Relaxed structures from a DFT study of an O vacancy near the interface of Al2O3 on Al0.25Ga0.75N(0001)

They can include metastable forms and reference structures, such as a clean host or a free molecule. Learned potentials proposed many of the starting structures, and made any amorphous part.

A periodic cell (Al71Ga56H4N75O78, charge +1, net moment 1 μB), relaxed in HSE06:
284
Lattice="11.4785 0 0 -0.4415 11.47 0 -0.3357 -0.4538 23.5157" pbc="T T T"
N 3.481 0.887 0.011
N 5.564 3.182 0.037
N 2.52 4.006 0.116
N 10.94 4.793 0.133
N 7.825 5.494 0.07
N 0.794 10.087 0.061
N 0.349 1.683 0.206
N 8.716 2.4 0.16
N 4.695 6.291 0.208
N 6.906 8.595 0.186
N 6.526 0.165 0.322
N 1.723 7.082 0.292
N 10.023 7.846 0.34
N 3.934 9.328 0.253
N 9.105 10.923 0.329
Al 5.163 1.458 0.73
Ga 2.175 2.183 0.726
Ga 7.338 3.717 0.697
Ga 10.469 3.002 0.766
Ga 4.308 4.465 0.776
Ga 1.214 5.257 0.819
Ga 9.557 6.001 0.821
Ga 6.524 6.767 0.787
Ga 2.556 10.625 0.764
Ga 10.949 11.339 0.811
Al 8.274 0.719 0.888
Al 3.473 7.575 0.86
Ga 0.343 8.352 0.862
Ga 8.651 9.098 0.909
Al 5.652 9.837 0.866
N 5.164 1.396 2.674
N 2.149 2.172 2.702
N 10.511 2.969 2.716
N 7.39 3.727 2.692
N 4.308 4.492 2.731
N 6.514 6.799 2.74
N 3.392 7.561 2.743
N 2.545 10.669 2.724
N 8.237 0.682 2.764
N 1.234 5.302 2.768
N 9.604 6.013 2.771
N 0.387 8.306 2.8
N 8.717 9.091 2.822
N 5.652 9.89 2.751
N 10.945 11.37 2.753
Al 6.497 0.183 3.338
Al 3.436 0.932 3.34
Ga 5.631 3.195 3.325
Ga 0.363 1.696 3.361
Ga 8.73 2.476 3.357
Ga 2.544 3.976 3.354
Ga 10.944 4.747 3.39
Ga 7.825 5.504 3.364
Ga 4.745 6.284 3.363
Al 1.676 7.045 3.385
Ga 10.063 7.806 3.39
Ga 6.946 8.579 3.41
Ga 3.861 9.366 3.354
Ga 0.804 10.114 3.404
Ga 9.16 10.889 3.396
N 6.523 0.178 5.238
N 3.404 0.898 5.26
N 0.319 1.721 5.322
N 8.787 2.477 5.315
N 5.644 3.217 5.284
N 2.545 3.978 5.307
N 10.931 4.707 5.35
N 7.815 5.545 5.317
N 4.794 6.314 5.322
N 1.667 7.034 5.285
N 10.042 7.836 5.343
N 3.84 9.384 5.306
N 0.828 10.123 5.349
N 9.179 10.837 5.348
N 6.993 8.562 5.36
Ga 8.291 0.678 5.916
Ga 5.18 1.429 5.894
Al 10.509 2.958 5.949
Ga 7.419 3.734 5.913
Ga 4.319 4.506 5.902
Ga 9.61 6.026 5.929
Al 6.534 6.806 5.912
Ga 3.428 7.58 5.929
Ga 0.354 8.324 5.949
Al 8.742 9.084 5.934
Ga 5.635 9.867 5.909
Al 2.553 10.63 5.926
Ga -0.082 -0.084 5.965
Ga 2.102 2.197 5.954
Ga 1.226 5.255 5.962
N 5.175 1.446 7.846
N 6.546 6.808 7.8
N 8.773 9.098 7.833
N 2.576 10.606 7.829
N -0.037 -0.055 7.926
N 8.3 0.703 7.873
N 2.075 2.239 7.942
N 10.511 2.905 7.864
N 7.449 3.703 7.866
N 4.273 4.495 7.851
N 1.26 5.229 7.942
N 9.635 6.012 7.875
N 3.435 7.619 7.889
N 0.367 8.309 7.905
N 5.597 9.873 7.856
Al 8.756 2.446 8.445
Ga 5.642 3.236 8.429
Ga 4.772 6.3 8.414
Ga 6.977 8.621 8.429
Ga 6.518 0.189 8.481
Ga 3.415 0.919 8.494
Al 0.345 1.688 8.534
Al 2.574 3.987 8.51
Ga 10.925 4.717 8.517
Ga 7.855 5.524 8.461
Ga 1.685 7.041 8.546
Ga 10.078 7.793 8.515
Al 3.87 9.38 8.465
Ga 0.825 10.086 8.548
Ga 9.21 10.89 8.492
N 8.78 2.46 10.328
N 4.795 6.28 10.336
N 6.485 0.203 10.437
N 5.63 3.271 10.368
N 7.83 5.54 10.414
N 6.967 8.708 10.366
N 3.879 9.422 10.363
N 9.242 10.895 10.443
N 3.401 0.889 10.467
N 0.33 1.682 10.491
N 2.648 4.009 10.454
N 10.887 4.686 10.494
N 1.709 7.008 10.546
N 10.092 7.759 10.473
N 0.875 10.031 10.524
Ga 7.432 3.72 10.908
Ga 6.531 6.879 10.948
Ga 5.164 1.508 10.995
Ga 2.121 2.217 11.015
Al 10.454 2.911 11.014
Al 4.419 4.562 10.977
Ga 1.211 5.201 11.029
Ga 3.523 7.607 10.958
Ga 8.78 9.119 10.983
Al 5.621 9.916 10.974
Ga 8.294 0.683 11.053
Al 2.582 10.604 11.108
Ga -0.032 -0.181 11.17
Ga 9.557 6.007 11.155
Ga 0.365 8.24 11.211
H 8.284 0.697 12.593
O 4.827 4.754 12.739
O 6.673 7.392 12.708
O 4.011 7.543 12.731
O 5.397 9.953 12.725
O 4.836 2.017 12.822
O 10.404 2.86 12.842
O 7.415 3.417 12.76
O 9.146 9.017 12.817
O 0.864 4.952 12.89
O 2.642 10.817 12.909
O 1.965 2.372 12.972
O 9.019 6.143 12.999
O -0.19 10.77 12.995
O 0.253 7.857 13.147
Al 8.215 7.726 13.525
Al 0.538 3.319 13.566
Al 5.772 3.387 13.616
Al 4.141 6.091 13.71
Al 5.402 8.345 13.677
Al 8.794 2.87 13.8
Al 4.218 10.745 13.825
Al 3.44 2.12 13.947
Al 10.653 9.251 13.93
Al 0.779 6.342 14.036
Al 1.634 -0.271 14.186
O 2.575 6.125 14.475
O 8.734 1.282 14.629
Al 9.269 5.763 14.746
O 7.02 8.598 14.744
O 5.571 0.436 14.815
O 4.261 3.454 14.849
O 5.203 6.801 14.881
O 4.291 9.319 14.863
O 3.132 0.7 14.998
O 0.477 0.859 15.049
O 9.557 7.589 15.006
O 6.858 2.946 15.068
O 9.272 4.002 15.086
O 0.772 9.713 15.132
O 9.532 10.205 15.139
Al 10.211 0.464 15.253
O 0.662 3.4 15.303
Al 7.089 1.083 15.439
O 7.565 5.824 15.598
Al 8.042 9.573 15.841
O 0.655 6.159 15.94
Al 6.549 7.268 16.002
Al -0.348 4.648 16.195
Al 2.381 6.331 16.217
Al 7.467 4.149 16.271
Al 4.527 0.764 16.358
O 7.291 11.029 16.409
Al 4.022 9.019 16.543
Al 0.549 1.962 16.565
Al 4.318 3.854 16.585
O 2.486 8.057 16.676
O 10.323 1.322 16.77
Al 0.996 9.132 16.757
O 9.824 5.736 16.92
Al 9.626 7.493 16.908
O 6.169 1.36 17.024
O 7.984 8.2 16.984
O 3.805 2.265 17.151
O 3.157 5.104 17.208
O 5.31 7.94 17.201
O 5.894 4.401 17.251
O 10.84 8.726 17.315
O 3.952 10.657 17.283
O -0.164 3.467 17.542
O 8.517 3.73 17.673
Al 7.159 0.294 17.934
O 1.493 1.334 17.991
Al 9.605 2.385 17.964
O 1.564 9.805 18.341
O 8.488 1.114 18.643
Al 9.068 5.274 18.614
Al 3.271 2.24 18.841
O 9.686 7.162 18.92
Al 5.05 7.58 18.923
Al 10.259 9.199 18.989
Al 1.511 -0.083 19.09
Al 5.852 4.548 19.093
O 5.889 10.709 19.079
O 2.097 3.603 19.207
Al 2.873 5.242 19.213
O 4.593 5.915 19.238
O 1.583 6.562 19.196
O 3.715 8.719 19.218
O 8.666 10.028 19.204
Al 4.067 10.562 19.206
O -0.645 10.919 19.162
Al 0.268 3.388 19.343
O 3.382 0.52 19.461
O 10.559 2.074 19.466
O 4.776 3.179 19.543
O 10.628 4.866 19.51
Al 1.919 8.368 19.5
Al 9.84 0.391 19.566
O 7.502 5.122 19.579
Al -0.238 6.601 19.748
Al 7.093 9.602 19.722
O 6.467 8.014 19.797
O 0.111 8.44 19.97
O 1.573 -0.364 21.006
O 2.994 5.082 21.149
O 6.706 2.018 21.224
O 0.53 3.546 21.215
O 3.955 10.513 21.173
O 9.278 0.53 21.286
O 2.04 8.549 21.322
O 3.376 2.207 21.415
Al 5.209 2.849 21.439
O 5.754 4.693 21.396
Al 3.162 0.369 21.549
O 8.919 3.773 21.479
Al 7.563 5.044 21.539
O 10.791 6.293 21.488
O 7.219 9.671 21.489
O 7.991 6.84 21.609
O 4.8 7.552 21.584
O 9.999 9.194 21.619
Al 0.466 9.505 21.631
Al 10.574 4.465 21.746
Al 8.319 2.042 21.785
Al 2.223 3.573 21.75
Al 6.6 7.991 21.759
Al 4.429 5.818 21.864
Al 3.649 8.912 21.906
Al 9.593 7.466 22.037
Al 8.728 10.396 22.027
H 0.004 1.208 22.703
H 6.222 -0.312 22.814
H 1.36 6.652 22.789

A periodic cell (Al71Ga56H4N75O78, charge +1, net moment 1 μB), relaxed in HSE06:
284
Lattice="11.4785 0 0 -0.4415 11.47 0 -0.3357 -0.4538 23.5157" pbc="T T T"
N 3.469 0.873 0.017
N 5.55 3.171 0.043
N 0.784 10.082 0.048
N 2.511 4 0.13
N 7.802 5.476 0.088
N 0.343 1.68 0.203
N 8.708 2.394 0.163
N 10.931 4.784 0.151
N 4.683 6.291 0.2
N 10.002 7.849 0.227
N 6.887 8.595 0.189
N 6.517 0.161 0.32
N 1.719 7.077 0.295
N 3.928 9.329 0.261
N 9.1 10.923 0.308
Al 5.152 1.445 0.734
Ga 2.167 2.175 0.73
Ga 7.331 3.701 0.711
Ga 10.463 2.997 0.769
Ga 4.298 4.467 0.776
Ga 1.206 5.256 0.824
Ga 9.553 6.022 0.788
Ga 6.51 6.767 0.784
Ga 0.308 8.335 0.813
Ga 2.541 10.614 0.766
Ga 10.942 11.333 0.794
Al 8.27 0.709 0.88
Al 3.463 7.574 0.857
Ga 8.658 9.082 0.863
Al 5.646 9.836 0.87
N 5.166 1.389 2.673
N 2.153 2.164 2.703
N 10.513 2.962 2.715
N 7.391 3.717 2.695
N 4.312 4.487 2.729
N 9.606 6.015 2.748
N 6.512 6.792 2.736
N 3.394 7.555 2.74
N 2.546 10.661 2.723
N 10.948 11.365 2.738
N 8.237 0.675 2.755
N 1.237 5.295 2.769
N 0.381 8.297 2.768
N 8.723 9.082 2.79
N 5.652 9.886 2.751
Al 6.5 0.177 3.334
Al 3.44 0.923 3.337
Ga 8.734 2.465 3.349
Ga 5.632 3.189 3.323
Ga 7.83 5.501 3.348
Ga 0.366 1.689 3.352
Ga 2.548 3.97 3.35
Ga 10.944 4.745 3.373
Ga 4.746 6.279 3.361
Al 1.675 7.042 3.368
Ga 10.065 7.803 3.373
Ga 6.953 8.575 3.39
Ga 3.864 9.357 3.35
Ga 0.802 10.101 3.383
Ga 9.164 10.88 3.371
N 6.535 0.169 5.234
N 3.423 0.89 5.255
N 0.334 1.716 5.312
N 8.799 2.469 5.303
N 5.657 3.211 5.279
N 2.564 3.971 5.303
N 10.945 4.702 5.336
N 7.828 5.54 5.306
N 4.804 6.306 5.319
N 1.682 7.026 5.269
N 10.055 7.833 5.329
N 7.002 8.555 5.342
N 3.854 9.37 5.301
N 0.843 10.115 5.333
N 9.19 10.834 5.325
Ga -0.069 -0.091 5.941
Ga 8.304 0.673 5.903
Ga 5.199 1.424 5.891
Ga 2.121 2.188 5.942
Al 10.521 2.952 5.932
Ga 7.434 3.725 5.899
Ga 4.336 4.499 5.902
Ga 1.244 5.247 5.947
Ga 9.626 6.018 5.91
Al 6.544 6.8 5.897
Ga 3.438 7.569 5.929
Ga 0.376 8.316 5.928
Al 8.748 9.083 5.903
Ga 5.647 9.858 5.903
Al 2.572 10.62 5.911
N 5.211 1.444 7.842
N 10.531 2.9 7.847
N 7.477 3.692 7.85
N 6.559 6.8 7.788
N 8.775 9.106 7.795
N 2.614 10.594 7.811
N -0.017 -0.057 7.903
N 8.318 0.702 7.859
N 2.11 2.225 7.928
N 4.306 4.486 7.852
N 1.295 5.212 7.931
N 9.663 6.005 7.86
N 3.45 7.601 7.896
N 0.407 8.3 7.884
N 5.614 9.862 7.855
Al 8.78 2.439 8.445
Ga 5.679 3.232 8.432
Ga 7.871 5.512 8.423
Ga 4.791 6.29 8.425
Ga 10.094 7.816 8.438
Ga 6.994 8.609 8.416
Ga 6.544 0.178 8.479
Ga 3.456 0.905 8.477
Al 0.373 1.692 8.503
Al 2.611 3.969 8.505
Ga 10.966 4.704 8.493
Al 3.891 9.359 8.471
Ga 0.861 10.09 8.504
Ga 9.225 10.89 8.463
Ga 1.705 7.014 8.558
N 8.81 2.449 10.334
N 6.519 0.18 10.437
N 3.473 0.863 10.444
N 0.373 1.702 10.45
N 5.691 3.273 10.376
N 2.708 3.968 10.447
N 7.859 5.531 10.373
N 4.818 6.268 10.354
N 10.11 7.814 10.369
N 6.984 8.683 10.358
N 3.905 9.383 10.38
N 9.263 10.898 10.409
N 10.933 4.675 10.477
N 0.926 10.061 10.474
N 1.712 6.963 10.589
Ga 7.489 3.721 10.933
Ga 6.567 6.858 10.936
Ga 5.222 1.507 10.991
Ga 2.182 2.169 10.988
Al 10.488 2.903 11.026
Al 4.46 4.543 10.992
Ga 9.611 6.038 10.952
Ga 3.532 7.573 11.007
Ga 8.788 9.127 10.959
Al 5.652 9.892 10.968
Ga 0 -0.145 11.064
Ga 8.327 0.672 11.076
Ga 1.254 5.109 11.086
Ga 0.375 8.292 11.1
Al 2.633 10.596 11.104
H 8.277 0.61 12.615
O 6.741 7.265 12.727
O 5.46 9.881 12.731
O 4.947 2.068 12.813
O 10.404 2.706 12.827
O 7.511 3.551 12.814
O 1.093 4.35 12.849
O 4.852 4.754 12.766
O 9.355 6.308 12.803
O 4 7.488 12.801
O 9.037 9.088 12.808
O 2.081 1.922 12.929
O 2.727 10.784 12.921
O -0.166 10.934 12.903
O 0.08 8.176 12.985
Al 8.273 7.651 13.529
Al 0.56 2.631 13.634
Al 5.849 3.46 13.644
Al 10.789 6.756 13.716
Al 5.465 8.28 13.687
Al 4.199 6.053 13.79
Al 10.573 9.538 13.805
Al 4.3 10.686 13.826
Al 8.917 3.135 13.909
Al 3.565 2.046 13.955
Al 1.683 -0.15 14.088
Al 1.22 4.984 14.47
O 8.683 1.494 14.66
O 2.746 5.809 14.726
O 7.075 8.585 14.721
O 5.522 0.515 14.792
O 0.341 1.123 14.781
O 4.331 3.393 14.895
O 5.289 6.804 14.892
O 9.76 7.675 14.872
O 4.356 9.302 14.898
O 9.809 4.163 15.023
O 9.465 10.375 15.046
O 3.07 0.723 15.066
O 6.938 3.172 15.148
Al 10.125 0.629 15.211
O 1.14 3.342 15.206
O 0.671 9.942 15.152
Al 7.037 1.247 15.435
Al 7.98 9.731 15.753
O 0.588 5.819 15.975
O 7.547 5.968 16.108
Al 6.539 7.356 16.085
O 7.673 -0.309 16.34
Al 4.458 0.793 16.379
Al 10.646 4.754 16.424
Al 2.257 6.323 16.377
Al 7.311 4.312 16.5
Al 0.613 2.087 16.564
Al 4.243 3.855 16.635
Al 9.533 7.569 16.643
O 2.355 8.079 16.608
Al 3.948 9.029 16.561
Al 0.877 9.226 16.744
O 10.399 1.363 16.753
O 8.033 8.426 16.941
O 6.102 1.436 17.013
O 3.732 2.275 17.201
O 5.252 7.974 17.23
O 3.116 5.119 17.33
O 9.871 6.027 17.339
O 3.921 10.679 17.278
O 5.773 4.35 17.413
O 10.771 8.653 17.361
O -0.156 3.512 17.508
O 8.633 3.841 17.621
Al 7.106 0.355 17.905
Al 9.608 2.408 17.942
O 1.451 1.333 17.97
O 1.532 9.835 18.307
O 8.47 1.154 18.578
Al 9.025 5.456 18.825
Al 3.249 2.248 18.902
Al 5.014 7.596 18.954
Al 1.452 -0.077 19.08
Al 10.164 9.13 19.084
O 5.854 10.766 19.064
Al 5.777 4.554 19.237
O 1.578 6.582 19.188
O 3.681 8.75 19.182
O 8.605 10.08 19.217
Al 4.036 10.59 19.203
O -0.692 10.89 19.156
O 2.056 3.593 19.252
Al 2.839 5.239 19.257
O 4.551 5.945 19.33
O 10.54 2.078 19.438
Al 0.238 3.397 19.369
Al 9.802 0.388 19.535
O 3.342 0.524 19.467
O 9.583 7.253 19.517
Al 1.906 8.406 19.492
O 4.719 3.163 19.621
O 10.627 4.883 19.59
O 7.456 5.1 19.637
Al 7.039 9.653 19.736
Al -0.198 6.617 19.848
O 6.446 8.05 19.787
O 0.152 8.471 19.979
O 1.545 -0.356 21
O 6.697 2.043 21.232
O 0.501 3.488 21.245
O 2.943 5.082 21.176
O 3.946 10.523 21.168
O 9.247 0.55 21.261
O 2.051 8.563 21.322
O 3.339 2.187 21.444
O 5.711 4.683 21.399
Al 5.178 2.823 21.493
O 8.913 3.785 21.504
O 7.189 9.684 21.501
Al 3.131 0.36 21.556
Al 7.525 5.022 21.604
O 10.906 6.273 21.589
O 7.918 6.807 21.644
O 4.782 7.568 21.578
O 9.989 9.23 21.564
Al 0.457 9.511 21.622
Al 8.312 2.052 21.792
Al 2.192 3.555 21.768
Al 10.583 4.463 21.77
Al 9.574 7.447 21.848
Al 6.58 7.997 21.769
Al 4.392 5.832 21.855
Al 3.642 8.928 21.921
Al 8.717 10.411 22.005
H 0.003 1.217 22.7
H 6.214 -0.32 22.813
H 1.346 6.625 22.792

A periodic cell (Al71Ga56H4N75O78), relaxed in HSE06:
284
Lattice="11.4785 0 0 -0.4415 11.47 0 -0.3357 -0.4538 23.5157" pbc="T T T"
N 3.478 0.882 -0.001
N 0.796 10.087 0.041
N 5.567 3.171 0.055
N 2.533 3.998 0.119
N 10.947 4.783 0.135
N 7.826 5.48 0.104
N 0.353 1.681 0.201
N 8.723 2.392 0.167
N 4.692 6.296 0.213
N 10.019 7.848 0.243
N 6.896 8.594 0.197
N 6.526 0.162 0.32
N 1.731 7.08 0.293
N 3.935 9.334 0.254
N 9.107 10.919 0.316
Al 5.161 1.448 0.727
Ga 2.177 2.178 0.721
Ga 7.347 3.703 0.709
Ga 10.476 3.002 0.761
Ga 4.314 4.469 0.775
Ga 1.219 5.255 0.808
Ga 9.574 6.018 0.788
Ga 6.523 6.764 0.786
Ga 0.323 8.342 0.812
Ga 2.549 10.621 0.752
Ga 10.951 11.333 0.789
Al 8.279 0.709 0.879
Al 3.473 7.58 0.855
Ga 8.667 9.078 0.867
Al 5.653 9.838 0.865
N 5.169 1.393 2.671
N 2.158 2.17 2.697
N 10.52 2.967 2.712
N 7.398 3.721 2.698
N 4.317 4.491 2.731
N 6.518 6.796 2.74
N 3.399 7.562 2.739
N 5.655 9.892 2.749
N 2.551 10.669 2.716
N 10.953 11.371 2.737
N 8.242 0.679 2.756
N 1.245 5.3 2.76
N 9.616 6.018 2.752
N 0.389 8.305 2.77
N 8.728 9.085 2.795
Al 6.503 0.182 3.332
Al 3.443 0.93 3.334
Ga 0.371 1.695 3.348
Ga 8.741 2.47 3.348
Ga 5.637 3.193 3.32
Ga 2.553 3.975 3.347
Ga 7.838 5.505 3.347
Ga 3.866 9.365 3.347
Ga 10.954 4.749 3.372
Ga 4.75 6.285 3.357
Al 1.68 7.046 3.365
Ga 10.073 7.808 3.373
Ga 6.956 8.58 3.388
Ga 0.808 10.109 3.382
Ga 9.169 10.885 3.37
N 6.534 0.178 5.233
N 3.42 0.898 5.253
N 0.333 1.725 5.309
N 8.802 2.477 5.303
N 5.657 3.218 5.277
N 2.561 3.978 5.3
N 10.947 4.708 5.335
N 7.829 5.548 5.305
N 4.802 6.315 5.316
N 1.681 7.033 5.267
N 10.056 7.841 5.329
N 7 8.563 5.339
N 3.851 9.38 5.299
N 0.842 10.126 5.333
N 9.191 10.844 5.324
Ga -0.07 -0.078 5.945
Ga 8.303 0.682 5.903
Ga 5.194 1.431 5.89
Ga 2.117 2.197 5.945
Al 10.522 2.962 5.936
Ga 7.434 3.733 5.897
Ga 4.334 4.508 5.898
Ga 9.627 6.025 5.91
Al 6.542 6.808 5.894
Ga 3.436 7.578 5.929
Ga 0.377 8.325 5.93
Al 8.747 9.093 5.899
Ga 5.644 9.865 5.901
Al 2.57 10.63 5.914
Ga 1.243 5.255 5.951
N 5.199 1.452 7.84
N 7.472 3.702 7.846
N 4.299 4.498 7.845
N 6.551 6.811 7.782
N 8.767 9.12 7.788
N 2.607 10.607 7.813
N -0.022 -0.038 7.907
N 8.311 0.715 7.858
N 2.097 2.235 7.929
N 10.527 2.914 7.851
N 1.289 5.222 7.93
N 9.659 6.014 7.857
N 3.443 7.612 7.894
N 0.403 8.315 7.885
N 5.604 9.87 7.85
Al 8.777 2.453 8.449
Ga 5.67 3.243 8.427
Ga 7.865 5.524 8.42
Ga 4.785 6.301 8.427
Ga 10.085 7.829 8.434
Ga 6.987 8.619 8.415
Ga 6.536 0.186 8.474
Ga 3.441 0.919 8.487
Al 0.363 1.711 8.527
Al 2.604 3.978 8.509
Ga 10.962 4.717 8.509
Al 3.882 9.369 8.474
Ga 0.852 10.107 8.512
Ga 9.22 10.902 8.464
Ga 1.698 7.023 8.567
N 8.804 2.468 10.335
N 6.506 0.186 10.428
N 5.678 3.282 10.364
N 2.705 3.974 10.434
N 7.845 5.545 10.362
N 4.807 6.279 10.354
N 10.092 7.834 10.353
N 6.971 8.693 10.351
N 3.89 9.394 10.382
N 9.254 10.914 10.403
N 3.451 0.88 10.452
N 0.353 1.732 10.485
N 10.923 4.698 10.49
N 0.911 10.089 10.478
N 1.699 6.976 10.589
Ga 7.473 3.737 10.921
Ga 6.557 6.869 10.943
Ga 5.21 1.513 10.976
Ga 2.168 2.194 11.035
Al 4.447 4.551 10.991
Ga 9.594 6.062 10.958
Ga 3.518 7.58 11.016
Ga 8.773 9.142 10.962
Al 5.64 9.898 10.969
Ga -0.018 -0.124 11.088
Ga 8.315 0.685 11.065
Al 10.464 2.941 11.067
Ga 1.252 5.114 11.12
Ga 0.357 8.314 11.092
Al 2.619 10.61 11.113
H 8.259 0.627 12.597
O 6.718 7.286 12.73
O 5.443 9.876 12.728
O 4.94 2.054 12.79
O 7.47 3.559 12.788
O 1.232 4.259 12.818
O 4.839 4.75 12.76
O 9.301 6.36 12.777
O 3.983 7.482 12.807
O 8.978 9.142 12.805
O 10.352 2.801 12.888
O 0.022 8.264 12.936
O 2.717 10.794 12.928
O -0.215 10.997 12.934
O 2.06 1.874 12.995
Al 8.258 7.678 13.536
Al 0.54 2.697 13.636
Al 5.823 3.447 13.633
Al 10.794 6.778 13.662
Al 5.452 8.271 13.695
Al 4.172 6.038 13.794
Al 10.536 9.553 13.806
Al 4.284 10.665 13.828
Al 8.799 3.101 13.949
Al 3.592 1.99 13.958
Al 1.658 -0.121 14.114
Al 1.062 5.195 14.352
O 8.647 1.42 14.608
O 2.722 5.76 14.708
O 7.053 8.597 14.738
O 5.489 0.506 14.785
O 0.351 1.16 14.837
O 9.73 7.721 14.834
O 4.333 3.352 14.887
O 5.278 6.783 14.898
O 4.349 9.286 14.898
O 3.056 0.719 15.102
O 6.936 3.117 15.097
O 9.467 10.382 15.065
Al 10.107 0.631 15.2
O 0.667 3.541 15.211
O 0.673 9.94 15.151
O 9.374 4.094 15.309
Al 7.017 1.209 15.428
Al 8 9.709 15.779
O 0.655 5.862 16.125
O 7.639 6.046 16.055
Al 6.537 7.357 16.082
Al 7.621 4.325 16.339
Al 10.783 4.681 16.332
O 7.219 11.136 16.348
Al 4.44 0.781 16.399
Al 2.313 6.269 16.376
Al 0.511 2.055 16.584
Al 4.358 3.838 16.625
Al 9.49 7.445 16.599
O 2.394 8.045 16.605
Al 3.948 9.01 16.562
O 10.3 1.374 16.747
Al 0.873 9.15 16.714
O 6.097 1.409 17.01
O 8.049 8.413 16.963
O 3.763 2.285 17.227
O 5.264 7.971 17.236
O 5.918 4.372 17.298
O 3.21 5.088 17.337
O 9.898 5.91 17.31
O 10.763 8.57 17.32
O 3.926 10.659 17.283
O -0.187 3.469 17.569
O 8.562 3.803 17.803
Al 7.11 0.341 17.908
O 1.407 1.27 17.896
Al 9.585 2.4 18.005
O 1.535 9.792 18.282
O 8.468 1.11 18.623
Al 9.053 5.38 18.812
Al 3.356 2.272 18.947
Al 1.447 -0.104 19.023
Al 5.032 7.585 18.957
Al 10.167 9.069 19.014
Al 5.871 4.558 19.096
O -0.687 10.841 19.118
O 5.858 10.751 19.068
Al 2.887 5.22 19.243
O 1.611 6.554 19.211
O 3.692 8.731 19.197
O 8.622 10.038 19.243
Al 4.041 10.572 19.194
O 2.097 3.559 19.264
O 4.612 5.921 19.321
O 3.355 0.525 19.443
Al 0.263 3.353 19.382
Al 9.819 0.338 19.542
O 10.561 2.026 19.471
O 9.605 7.207 19.479
Al 1.909 8.382 19.48
O 4.817 3.191 19.597
O 10.648 4.84 19.648
O 7.467 5.136 19.681
Al 7.046 9.647 19.745
Al -0.184 6.593 19.837
O 6.453 8.046 19.805
O 0.151 8.451 19.965
O 1.552 -0.359 20.97
O 2.98 5.07 21.168
O 3.948 10.518 21.159
O 9.27 0.527 21.276
O 6.714 2.004 21.252
O 0.53 3.458 21.257
O 2.05 8.56 21.317
O 3.39 2.193 21.401
Al 3.14 0.359 21.526
Al 5.23 2.849 21.492
O 8.918 3.772 21.511
O 5.735 4.672 21.485
O 7.191 9.684 21.514
Al 7.536 5.028 21.602
O -0.551 6.276 21.594
O 4.79 7.56 21.588
O 10.007 9.214 21.592
Al 0.457 9.508 21.597
Al 10.599 4.456 21.733
O 7.941 6.817 21.665
Al 8.333 2.037 21.79
Al 2.223 3.549 21.751
Al 6.59 7.994 21.77
Al 4.419 5.82 21.863
Al 9.598 7.44 21.864
Al 3.644 8.921 21.908
Al 8.728 10.391 22.011
H 0.01 1.22 22.697
H 6.226 -0.315 22.813
H 1.354 6.636 22.79
